Relaxed surfaces of Tl3OBr (P63/mmc)

Miller indices refer to the conventional cell with roughly a = 7.2 Å, c = 6.3 Å. A slab's termination, or an adsorbate's site, needn't be the most stable one. Unless it was free, the lattice is the bulk crystal's, which may come from another functional.

A (10-10) slab (6 Br, 6 O and 18 Tl atoms), relaxed in r2SCAN+rVV10 with the first 10 atoms held:
30
Lattice="6.2646 0 0 0 6.9193 0 0 0 30.3794" pbc="T T F"
Br 4.698 0 13.192
Tl 4.698 3.46 13.21
Tl 1.566 1.745 14.2
Tl 1.566 5.174 14.2
O 0 3.46 15.19
O 3.132 3.46 15.19
Tl 4.698 1.745 16.18
Tl 4.698 5.174 16.18
Br 1.566 0 17.187
Tl 1.566 3.46 17.17
Tl 4.698 0 7.109
Br 4.698 3.46 7.458
Tl 1.566 1.715 7.941
Tl 1.566 5.204 7.941
O 0.006 0 9.012
O 3.127 0 9.012
Tl 4.698 1.692 10.134
Tl 4.698 5.227 10.134
Br 1.566 3.46 10.801
Tl 1.566 0 10.969
Tl 4.698 0 19.411
Br 4.698 3.46 19.578
Tl 1.566 1.692 20.245
Tl 1.566 5.227 20.245
O 3.138 0 21.368
O 6.259 0 21.368
Tl 4.698 1.715 22.438
Tl 4.698 5.204 22.438
Br 1.566 3.46 22.922
Tl 1.566 0 23.271

A (10-11) slab (6 Br, 6 O and 18 Tl atoms), relaxed in r2SCAN+rVV10 with the first 12 atoms held:
30
Lattice="6.9193 0 0 3.4596 8.669 0 0 0 27.3907" pbc="T T F"
Tl 5.174 6.853 11.53
Tl 8.664 6.853 11.53
O 0 0 11.897
Tl 1.715 1.816 12.265
Tl 5.205 1.816 12.265
Br 3.46 4.776 13.702
Tl 6.919 4.764 13.714
O 6.919 2.264 14.062
Tl 3.46 8.432 14.411
Br 6.919 8.42 14.423
Tl 1.715 2.711 15.86
Tl 5.205 2.711 15.86
Tl 4.429 2.172 7.052
O 3.625 4.104 7.827
Tl 8.785 5.74 7.824
Tl 5.201 5.933 7.934
Tl 6.914 0.248 9.354
Br 3.469 0.252 9.454
O 3.445 6.474 9.679
Br 6.918 3.983 9.903
Tl 3.459 3.911 10.191
O 6.966 4.461 16.3
Tl 5.127 6.277 16.456
Tl 8.554 6.366 16.685
Br 7.096 0.6 18.025
Tl 3.56 0.489 18.078
O 6.587 6.831 18.328
Br 3.441 4.524 18.713
Tl 6.903 4.32 18.813
Tl 4.867 7.048 19.978

A (20-21) slab (8 Br, 8 O and 24 Tl atoms), relaxed in r2SCAN+rVV10 with the first 11 atoms held:
40
Lattice="6.9193 0 0 3.4596 13.8884 0 0 0 25.2116" pbc="T T F"
O 6.919 2.826 11.472
Br 3.46 0.551 12.598
Tl 6.919 0.559 12.582
Tl 5.205 7.491 12.606
Tl 8.634 7.491 12.606
O 6.919 5.651 12.823
Tl 1.715 3.811 13.041
Tl 5.205 3.811 13.041
Br 3.46 10.752 13.048
Tl 6.919 10.744 13.064
O 6.919 8.477 14.175
Tl 5.679 7.957 6.873
Tl 9.051 10.033 6.989
O 3.569 8.096 7.615
Tl 3.472 13.299 7.567
Tl 2.082 6.366 7.742
Br 6.909 13.19 7.855
O 3.335 11.149 8.673
Br 7.227 8.637 9.59
Tl 1.739 1.819 9.852
Tl 5.205 1.772 9.867
Tl 3.718 8.969 9.863
O 0.044 0.042 10.024
Tl 5.152 12.014 10.228
Tl 8.654 12.019 10.298
Tl 6.816 5.041 10.35
Br 3.331 5.152 10.409
Br 3.525 6.189 15.245
Tl 7.016 6.345 15.221
Tl 5.112 13.093 15.255
Tl 8.583 13.267 15.327
O 6.905 11.26 15.564
Br 6.617 2.624 15.83
Tl 8.73 9.643 15.794
Tl 5.267 9.499 15.872
O 3.307 0.149 16.749
Tl 3.11 2.301 16.766
Tl 5.173 4.799 17.402
Br 3.422 11.945 17.73
Tl 6.834 12.074 18.078
